Relaxed structures from a DFT study of Fe on Ga's site at the threading mixed (a+c) dislocation in GaN (P63mc)

They can include metastable forms and reference structures, such as a clean host or a free molecule. Learned potentials proposed many of the starting structures, and made any amorphous part.

The defect in the dipole's cell (FeGa335N336, charge +1, net moment 4 μB), relaxed in r2SCAN:
672
Lattice="19.2073 -19.3712 2.4399 18.9034 19.3712 -3.2153 0 0 10.3674" pbc="T T T"
N 21.71 9.213 -1.772
N 16.952 11.999 -1.843
N 23.34 11.993 -1.788
N 15.547 14.841 -1.767
N 20.174 11.981 -1.744
N 18.771 14.76 -1.636
N 21.941 14.759 -1.624
Ga 28.038 7.449 -1.511
Ga 13.67 10.16 -1.55
Ga 26.45 10.162 -1.373
N 20.647 17.536 -1.411
N 17.478 17.579 -1.399
Ga 16.893 10.113 -1.264
Ga 15.341 12.938 -1.283
Ga 24.911 7.424 -1.203
Ga 23.301 10.156 -1.176
Ga 24.943 12.914 -1.182
Ga 26.616 4.717 -1.13
Ga 18.547 7.348 -1.138
Ga 21.757 7.385 -1.084
Ga 20.118 10.128 -1.14
Ga 18.586 12.889 -1.105
Ga 21.784 12.903 -1.078
Ga 20.334 4.612 -0.915
Ga 23.509 4.646 -0.942
Ga 17.263 15.707 -0.945
Ga 20.399 15.673 -0.915
Ga 28.591 2.09 -0.796
Ga 25.456 1.914 -0.703
Ga 19.119 18.463 -0.683
Ga 35.345 0.986 -0.607
Ga 32.206 1.265 -0.594
Ga 19.14 1.822 -0.628
Ga 22.299 1.865 -0.639
Ga 30.309 -0.507 -0.482
Ga 27.333 -0.798 -0.357
N 32.567 4.784 -0.376
Ga 24.205 -0.887 -0.34
N 7.082 4.642 -0.28
Ga 12.852 0.538 -0.127
Ga 34.17 3.792 -0.106
N 10.355 4.577 -0.113
N 8.861 7.398 -0.068
Ga 9.886 0.842 0.032
Ga 6.739 0.913 0.044
Ga 29.339 -3.501 0.088
Ga 3.577 0.921 0.062
N 10.522 10.213 0.088
N 12.118 7.329 0.216
Ga 16.786 -3.8 0.31
Ga 5.448 3.697 0.267
Ga 8.657 3.664 0.331
N 29.548 4.803 0.263
N 13.715 4.412 0.399
N 27.976 7.472 0.429
N 13.721 10.189 0.424
Ga 7.209 6.469 0.451
Ga 11.928 3.575 0.556
Ga 10.427 6.413 0.636
N 15.327 7.288 0.593
N 26.403 10.184 0.571
Ga 31.231 -6.334 0.677
N 12.2 -4.773 0.72
Ga 31.185 4.099 0.711
N 24.889 7.418 0.743
N 16.917 10.124 0.701
N 15.381 12.975 0.686
Ga 15.393 -6.587 0.827
N 26.592 4.689 0.812
N 18.565 7.331 0.825
N 20.115 10.134 0.817
N 23.277 10.167 0.774
N 24.895 12.947 0.767
N 10.64 -7.438 0.88
N 17.129 4.506 0.926
Ga 29.602 6.611 0.88
N 21.759 7.374 0.87
Ga 12.078 9.205 0.862
N 18.577 12.918 0.854
N 21.752 12.929 0.875
N 20.363 4.581 1.045
N 23.523 4.62 1.01
Ga 13.672 6.288 1.016
N 17.162 15.727 1.009
N 20.34 15.706 1.04
N 33.533 -1.589 1.051
Ga 28.016 9.276 1.057
Ga 13.699 12.051 1.08
N 7.55 -7.388 1.235
Ga 13.842 -4.064 1.179
N 28.653 2.011 1.154
Ga 15.277 9.171 1.196
Ga 12.273 -6.584 1.329
N 9.227 -4.666 1.265
N 32.253 1.34 1.345
N 16.014 1.636 1.35
N 19.17 1.779 1.331
N 22.335 1.832 1.318
N 25.5 1.872 1.256
Ga 26.499 6.534 1.311
Ga 24.879 9.249 1.341
N 19.06 18.497 1.269
N 30.311 -0.522 1.436
N 35.379 1.06 1.354
Ga 28.19 3.839 1.403
Ga 16.952 6.399 1.406
Ga 18.513 9.195 1.412
Ga 16.945 11.97 1.372
Ga 23.345 11.99 1.446
Ga 10.689 -9.239 1.496
N 6.167 -4.609 1.499
Ga 33.545 -3.381 1.517
Ga 20.19 6.448 1.549
Ga 23.371 6.478 1.518
Ga 21.719 9.222 1.459
Ga 20.166 11.972 1.483
Ga 15.52 14.77 1.505
N 11.205 -1.985 1.561
N 24.243 -0.926 1.615
N 27.377 -0.853 1.591
Ga 15.611 3.506 1.589
Ga 18.738 14.738 1.601
Ga 21.92 14.744 1.609
N 8.064 -1.849 1.685
N 14.765 -1.365 1.701
N 17.904 -1.059 1.717
N 21.081 -0.967 1.652
Ga 18.812 3.65 1.742
Ga 25.135 3.731 1.677
Ga 9.164 -6.504 1.777
Ga 10.832 -3.823 1.846
N 4.906 -1.832 1.768
Ga 35.208 -0.793 1.797
N 12.835 0.569 1.802
Ga 21.997 3.696 1.765
N 34.143 3.874 1.828
Ga 17.459 17.543 1.829
Ga 20.622 17.515 1.82
N 23.026 -3.712 1.927
Ga 32.115 -0.557 1.926
N 19.869 -3.751 2.01
N 26.233 -3.672 1.955
N 3.603 0.944 2.017
N 6.763 0.941 1.998
N 9.902 0.884 1.983
Ga 23.971 0.949 2.034
Ga 27.16 1.036 1.977
Ga 30.372 1.516 2.035
N 23.072 -14.724 2.127
N 24.812 -6.459 2.149
Ga 7.774 -3.708 2.135
N 29.521 -3.558 2.054
Ga 17.672 0.827 2.1
Ga 20.807 0.909 2.071
N 19.903 -14.72 2.199
N 24.828 -11.969 2.247
N 21.619 -6.488 2.176
N 16.767 -3.883 2.247
Ga 14.656 0.576 2.247
Ga 33.859 2.028 2.15
N 5.473 3.721 2.224
N 21.63 -11.98 2.269
N 23.267 -9.226 2.251
N 26.485 -9.197 2.305
N 28.054 -6.397 2.289
Ga 4.647 -3.691 2.263
Ga 29.059 -1.662 2.31
N 8.689 3.7 2.294
N 16.784 -14.656 2.393
N 18.474 -11.968 2.433
N 20.09 -9.247 2.353
N 18.469 -6.539 2.364
Ga 19.553 -1.885 2.43
Ga 22.713 -1.84 2.368
Ga 25.878 -1.789 2.353
Ga 12.883 -1.404 2.404
Ga 9.712 -1.002 2.385
N 7.232 6.489 2.41
Ga 19.618 -18.446 2.545
Ga 16.392 -2.036 2.527
Ga 3.367 -0.92 2.503
Ga 6.532 -0.929 2.456
N 11.964 3.599 2.516
N 31.061 3.749 2.523
N 16.933 -9.256 2.615
Ga 24.659 -4.585 2.643
N 10.464 6.432 2.603
Ga 21.48 -15.68 2.733
N 31.347 -6.269 2.664
Ga 21.485 -4.623 2.676
Ga 27.931 -4.495 2.733
Ga 11.569 1.7 2.714
Ga 8.392 1.818 2.727
Ga 2.061 1.854 2.747
Ga 5.223 1.853 2.718
Ga 18.341 -15.669 2.85
N 15.333 -11.935 2.752
Ga 23.231 -7.372 2.829
N 15.335 -6.559 2.765
Ga 18.384 -4.684 2.849
N 29.542 6.538 2.818
N 12.116 9.2 2.834
Ga 20.063 -12.915 2.944
Ga 23.223 -12.906 2.852
Ga 21.693 -10.152 2.932
Ga 24.87 -10.126 2.901
Ga 20.084 -7.41 2.942
Ga 26.434 -7.326 2.876
Ga 7.103 4.614 2.942
Ga 32.667 4.686 2.874
Ga 28.078 -10.113 3.026
N 13.783 -9.24 3.007
N 13.724 -3.778 2.997
N 13.734 6.3 2.994
N 27.967 9.242 2.998
Ga 18.549 -10.16 3.115
Ga 29.669 -7.267 3.112
Ga 10.362 4.531 3.099
Ga 8.848 7.377 3.147
N 13.71 12.075 3.06
Ga 16.938 -12.88 3.181
N 12.2 -11.894 3.198
Ga 16.964 -7.439 3.229
N 15.304 9.176 3.167
N 12.211 -6.527 3.269
Ga 15.314 -4.72 3.322
N 33.194 -3.514 3.342
N 28.095 3.738 3.343
N 26.445 6.485 3.255
N 24.85 9.231 3.287
Ga 10.482 10.187 3.295
N 16.952 11.997 3.34
Ga 15.41 -10.14 3.445
N 10.633 -9.207 3.437
Ga 31.43 -4.443 3.364
N 16.976 6.382 3.371
Ga 12.078 7.296 3.426
N 18.523 9.196 3.373
N 21.71 9.214 3.412
N 20.171 11.984 3.44
N 23.338 11.994 3.396
N 15.539 3.521 3.523
Ga 29.692 4.747 3.508
N 20.178 6.426 3.506
N 23.337 6.445 3.468
N 15.487 14.841 3.454
Ga 13.829 -12.796 3.595
N 25.07 3.676 3.623
Ga 13.754 4.416 3.636
Ga 13.672 10.16 3.636
N 18.737 14.768 3.559
N 21.929 14.761 3.562
Ga 13.836 -7.444 3.665
N 9.103 -6.462 3.72
N 35.135 -0.802 3.743
N 18.767 3.621 3.7
N 21.947 3.653 3.718
Ga 28.038 7.45 3.673
N 10.735 -3.738 3.781
Ga 15.293 7.288 3.803
Ga 26.449 10.163 3.811
N 20.639 17.536 3.775
N 17.464 17.57 3.784
Ga 12.262 -10.104 3.866
N 32.101 -0.573 3.854
N 27.095 0.969 3.937
Ga 16.894 10.113 3.921
Ga 15.341 12.935 3.906
Ga 12.349 -4.727 3.966
N 17.623 0.788 4.049
N 20.754 0.859 4.024
N 23.909 0.894 3.99
N 30.299 1.352 3.971
Ga 18.547 7.348 4.046
Ga 24.911 7.424 3.981
Ga 20.117 10.13 4.044
Ga 23.301 10.157 4.007
Ga 24.942 12.915 4.002
Ga 10.707 -7.416 4.124
N 7.703 -3.658 4.081
N 33.848 2.093 4.098
Ga 17.083 4.554 4.14
Ga 26.617 4.715 4.054
Ga 21.758 7.386 4.099
Ga 18.581 12.894 4.079
Ga 21.781 12.905 4.106
N 4.587 -3.651 4.214
N 14.618 0.549 4.18
Ga 23.51 4.645 4.242
Ga 17.176 15.701 4.233
N 22.664 -1.892 4.322
N 25.832 -1.848 4.307
N 28.989 -1.776 4.271
Ga 33.5 -1.686 4.312
N 12.827 -1.326 4.34
N 9.651 -0.95 4.345
Ga 20.335 4.611 4.269
Ga 20.377 15.673 4.269
N 19.503 -1.94 4.385
N 6.469 -0.883 4.412
Ga 28.594 2.088 4.389
N 19.643 -18.415 4.501
Ga 7.577 -7.386 4.476
Ga 9.257 -4.691 4.509
N 16.389 -2.115 4.478
N 3.308 -0.88 4.457
Ga 22.302 1.864 4.544
Ga 25.461 1.91 4.48
Ga 19.101 18.456 4.5
N 21.436 -4.665 4.627
N 24.632 -4.622 4.601
Ga 35.354 0.995 4.59
Ga 32.207 1.27 4.593
Ga 15.989 1.71 4.573
Ga 19.142 1.822 4.556
N 21.498 -15.657 4.686
Ga 6.161 -4.623 4.736
N 27.916 -4.546 4.711
Ga 30.316 -0.515 4.695
N 11.504 1.785 4.672
N 2.006 1.89 4.7
N 5.175 1.891 4.672
N 8.35 1.867 4.683
N 18.348 -15.631 4.799
N 23.232 -12.89 4.806
N 23.213 -7.388 4.784
N 26.442 -7.343 4.84
N 18.308 -4.742 4.794
Ga 11.153 -2.072 4.795
Ga 24.215 -0.89 4.844
Ga 27.359 -0.815 4.818
N 32.567 4.785 4.808
N 20.055 -12.898 4.893
N 21.68 -10.15 4.883
N 24.877 -10.122 4.859
N 20.04 -7.43 4.889
Ga 8.033 -1.883 4.912
Ga 14.736 -1.284 4.938
Ga 17.883 -0.998 4.939
Ga 21.055 -0.927 4.878
N 7.081 4.64 4.903
N 28.105 -10.113 4.99
Ga 4.879 -1.853 4.997
N 16.908 -12.858 5.122
N 18.514 -10.16 5.059
N 29.714 -7.288 5.087
Ga 12.853 0.538 5.056
Ga 34.171 3.795 5.078
N 10.355 4.576 5.07
N 8.859 7.391 5.113
N 16.896 -7.471 5.171
Ga 19.855 -3.711 5.242
Ga 23 -3.678 5.153
Ga 26.2 -3.634 5.165
Ga 9.887 0.841 5.215
Ga 3.579 0.922 5.247
Ga 6.74 0.913 5.228
Ga 18.118 -17.485 5.266
N 15.198 -4.812 5.259
N 31.296 -4.395 5.3
N 10.514 10.197 5.266
Ga 19.961 -14.747 5.434
Ga 23.111 -14.749 5.357
N 15.353 -10.161 5.386
Ga 21.617 -6.462 5.408
Ga 24.792 -6.433 5.376
Ga 29.461 -3.542 5.385
N 29.547 4.803 5.447
N 12.117 7.326 5.4
N 13.758 -12.846 5.535
Ga 21.661 -11.988 5.502
Ga 24.837 -11.977 5.473
Ga 23.271 -9.215 5.48
Ga 26.468 -9.193 5.527
Ga 28.013 -6.38 5.506
Ga 16.789 -3.8 5.494
Ga 5.448 3.696 5.45
Ga 8.657 3.664 5.515
Ga 16.86 -14.698 5.635
Ga 20.116 -9.237 5.59
N 13.762 -7.479 5.605
Ga 18.491 -6.51 5.605
N 13.716 4.411 5.583
Ga 7.207 6.466 5.634
N 27.975 7.472 5.613
N 13.718 10.184 5.608
Ga 18.526 -11.982 5.672
Ga 11.929 3.574 5.74
N 12.199 -10.137 5.805
Ga 10.426 6.411 5.82
N 15.327 7.287 5.776
N 26.403 10.184 5.755
Ga 16.98 -9.266 5.856
Ga 31.255 -6.3 5.898
N 12.2 -4.772 5.904
Ga 31.184 4.1 5.896
N 24.889 7.418 5.927
N 16.914 10.127 5.887
N 15.37 12.973 5.872
Ga 15.397 -11.971 5.993
Ga 15.394 -6.587 6.01
N 26.592 4.689 5.995
N 18.564 7.333 6.009
Ga 12.075 9.201 6.045
N 20.114 10.135 6.001
N 23.277 10.167 5.957
N 18.572 12.917 6.039
N 24.894 12.947 5.95
N 10.64 -7.437 6.063
N 17.129 4.507 6.11
Ga 29.601 6.611 6.064
N 21.759 7.375 6.053
N 21.75 12.929 6.059
N 20.363 4.581 6.229
N 23.523 4.621 6.193
Ga 13.672 6.287 6.199
Ga 28.016 9.276 6.241
N 17.129 15.726 6.189
N 20.328 15.705 6.223
Ga 13.84 -9.268 6.251
N 33.491 -1.675 6.261
N 28.652 2.009 6.339
Ga 13.691 12.05 6.266
Ga 12.268 -11.93 6.441
N 7.549 -7.388 6.419
N 9.226 -4.666 6.449
Ga 13.843 -4.064 6.363
N 25.498 1.873 6.439
Ga 15.275 9.172 6.378
Ga 12.273 -6.584 6.513
Ga 33.113 -3.552 6.486
N 35.365 1.025 6.545
N 32.247 1.324 6.531
N 16.013 1.636 6.534
N 19.17 1.78 6.515
N 22.334 1.832 6.502
Ga 26.499 6.534 6.495
Ga 24.878 9.249 6.524
N 19.049 18.493 6.453
N 30.296 -0.537 6.618
Ga 28.19 3.838 6.587
Ga 16.952 6.399 6.589
Ga 18.511 9.197 6.595
Ga 21.718 9.223 6.642
Ga 16.937 11.978 6.557
Ga 23.343 11.991 6.629
Ga 15.441 14.802 6.62
Ga 10.689 -9.239 6.679
N 6.163 -4.608 6.683
N 11.204 -1.985 6.745
Ga 20.19 6.449 6.733
Ga 23.37 6.478 6.701
Ga 20.163 11.973 6.666
N 21.079 -0.966 6.835
N 24.239 -0.926 6.799
N 27.368 -0.854 6.769
Ga 15.61 3.507 6.771
Ga 18.716 14.741 6.769
Ga 21.913 14.745 6.789
N 8.063 -1.849 6.869
N 14.765 -1.364 6.884
N 17.903 -1.058 6.9
Ga 18.811 3.651 6.926
Ga 21.997 3.697 6.948
Ga 25.134 3.732 6.86
Ga 9.164 -6.504 6.961
Ga 10.831 -3.823 7.03
N 4.903 -1.832 6.952
Ga 35.16 -0.851 6.975
N 12.835 0.569 6.985
N 34.142 3.865 7.011
Ga 17.443 17.539 7.004
Ga 20.615 17.514 7
N 23.021 -3.712 7.109
N 26.218 -3.676 7.126
Ga 32.105 -0.58 7.102
N 18.059 -17.45 7.219
N 19.867 -3.751 7.193
N 3.6 0.943 7.201
N 6.762 0.94 7.182
N 9.901 0.883 7.167
Ga 23.968 0.95 7.217
Ga 27.155 1.035 7.156
Ga 30.367 1.502 7.217
N 23.073 -14.724 7.311
N 24.808 -6.462 7.334
Ga 7.771 -3.708 7.319
N 29.472 -3.56 7.334
Ga 17.671 0.828 7.283
Ga 20.806 0.909 7.254
Ga 33.855 2.015 7.33
N 19.905 -14.718 7.383
N 24.826 -11.97 7.431
N 23.265 -9.227 7.434
N 21.617 -6.488 7.36
N 16.767 -3.883 7.43
Ga 4.64 -3.691 7.447
Ga 14.656 0.576 7.431
N 5.471 3.719 7.408
N 21.63 -11.98 7.452
N 20.09 -9.247 7.537
N 26.481 -9.202 7.488
N 18.469 -6.539 7.548
N 28.046 -6.408 7.472
Ga 25.869 -1.791 7.532
Ga 29.028 -1.659 7.506
N 8.688 3.7 7.478
N 16.786 -14.654 7.578
N 18.474 -11.967 7.617
Ga 19.552 -1.885 7.614
Ga 22.709 -1.84 7.551
Ga 12.882 -1.404 7.587
Ga 9.711 -1.003 7.569
Ga 6.529 -0.93 7.64
N 7.229 6.485 7.594
Ga 19.623 -18.444 7.731
Ga 16.391 -2.036 7.711
Ga 3.36 -0.922 7.687
N 11.964 3.598 7.699
N 31.062 3.748 7.706
N 16.933 -9.256 7.798
Ga 24.646 -4.586 7.824
N 10.463 6.431 7.786
Ga 21.481 -15.68 7.917
N 15.333 -11.935 7.935
N 15.335 -6.559 7.949
N 31.318 -6.304 7.895
Ga 21.481 -4.624 7.859
Ga 27.874 -4.507 7.924
Ga 11.568 1.699 7.898
Ga 8.391 1.818 7.911
Ga 2.056 1.85 7.931
Ga 5.22 1.851 7.902
Ga 18.344 -15.665 8.036
Ga 23.222 -12.907 8.036
Ga 23.228 -7.373 8.013
Ga 18.383 -4.684 8.033
N 29.543 6.537 8.002
N 12.112 9.199 8.019
Ga 20.063 -12.914 8.128
Ga 21.692 -10.153 8.116
Ga 24.867 -10.129 8.085
Ga 20.082 -7.41 8.126
Ga 26.426 -7.334 8.06
Ga 7.101 4.612 8.126
Ga 32.669 4.682 8.057
Ga 28.073 -10.123 8.208
N 13.783 -9.239 8.191
N 13.723 -3.777 8.18
N 13.733 6.3 8.177
N 27.967 9.242 8.182
N 13.708 12.079 8.236
Ga 18.549 -10.16 8.299
Ga 29.647 -7.297 8.306
Ga 10.361 4.53 8.283
Ga 8.844 7.371 8.332
Ga 16.938 -12.879 8.365
N 12.2 -11.894 8.382
Ga 16.963 -7.439 8.412
Fe 31.228 -4.414 8.436
N 26.445 6.486 8.438
N 15.302 9.178 8.351
N 12.211 -6.527 8.452
Ga 15.314 -4.72 8.506
N 33.038 -3.566 8.476
N 28.095 3.74 8.527
N 24.85 9.231 8.471
Ga 10.47 10.172 8.484
Ga 15.41 -10.14 8.628
N 10.633 -9.206 8.62
N 16.976 6.382 8.555
Ga 12.077 7.295 8.61
N 18.522 9.197 8.556
N 15.538 3.522 8.706
Ga 29.694 4.746 8.691
N 20.178 6.427 8.69
N 23.336 6.446 8.652
Ga 13.829 -12.795 8.779
Ga 13.836 -7.443 8.849
N 25.069 3.678 8.806
Ga 13.754 4.416 8.82
N 9.102 -6.462 8.904
N 35.11 -0.822 8.924
N 18.766 3.621 8.883
N 21.945 3.654 8.902
Ga 12.262 -10.104 9.05
N 10.734 -3.738 8.965
N 32.084 -0.577 9.036
Ga 15.292 7.288 8.987
Ga 12.348 -4.727 9.15
N 27.088 0.976 9.118
N 17.621 0.788 9.233
N 20.751 0.86 9.207
N 23.905 0.897 9.173
N 30.295 1.353 9.154
Ga 10.706 -7.415 9.308
N 7.701 -3.658 9.265
N 33.844 2.091 9.279
Ga 17.082 4.554 9.323
N 4.583 -3.651 9.397
N 14.618 0.549 9.364
N 22.656 -1.892 9.505
N 25.817 -1.846 9.489
N 28.956 -1.74 9.463
Ga 33.462 -1.728 9.451
N 12.826 -1.326 9.523
N 9.65 -0.95 9.529
N 19.5 -1.94 9.568
N 3.303 -0.881 9.64
N 6.468 -0.883 9.595
N 19.638 -18.421 9.686
Ga 7.576 -7.386 9.659
Ga 9.256 -4.691 9.693
N 16.387 -2.115 9.661
N 21.426 -4.666 9.811
N 24.604 -4.624 9.783
Ga 15.988 1.711 9.756
N 21.496 -15.66 9.87
Ga 6.158 -4.623 9.918
N 27.819 -4.557 9.888
N 11.503 1.786 9.856
N 2.003 1.889 9.884
N 5.173 1.892 9.856
N 8.349 1.867 9.867
N 18.344 -15.641 9.984
N 23.23 -12.892 9.99
N 24.873 -10.126 10.043
N 23.207 -7.391 9.967
N 26.43 -7.351 10.023
N 18.304 -4.743 9.978
Ga 11.152 -2.072 9.979
N 20.053 -12.902 10.077
N 21.677 -10.153 10.067
N 20.037 -7.432 10.073
Ga 8.032 -1.883 10.096
Ga 14.735 -1.284 10.122
Ga 17.88 -0.997 10.122
Ga 21.051 -0.926 10.062
N 18.512 -10.163 10.243
N 28.097 -10.124 10.173
N 31.03 -4.528 10.201
Ga 4.876 -1.853 10.18
N 16.907 -12.862 10.306
N 29.679 -7.324 10.275
Ga 22.985 -3.678 10.339
Ga 18.106 -17.501 10.448
N 16.895 -7.472 10.355
N 15.196 -4.813 10.443
Ga 19.849 -3.711 10.427
Ga 26.155 -3.631 10.36
Ga 23.109 -14.751 10.54
Ga 19.957 -14.752 10.618
N 15.353 -10.162 10.569
Ga 21.613 -6.463 10.592
Ga 24.784 -6.435 10.559
N 13.759 -12.848 10.718
Ga 21.659 -11.99 10.686
Ga 24.835 -11.98 10.657
Ga 23.268 -9.218 10.665
Ga 26.463 -9.198 10.711
Ga 27.995 -6.381 10.69
Ga 16.858 -14.704 10.818
Ga 20.114 -9.239 10.774
N 13.761 -7.48 10.789
Ga 18.489 -6.511 10.789
Ga 18.524 -11.985 10.856
N 12.2 -10.138 10.989
Ga 16.98 -9.267 11.04
Ga 15.397 -11.972 11.177
Ga 13.84 -9.269 11.435
Ga 12.269 -11.931 11.625
N 18.053 -17.456 12.4
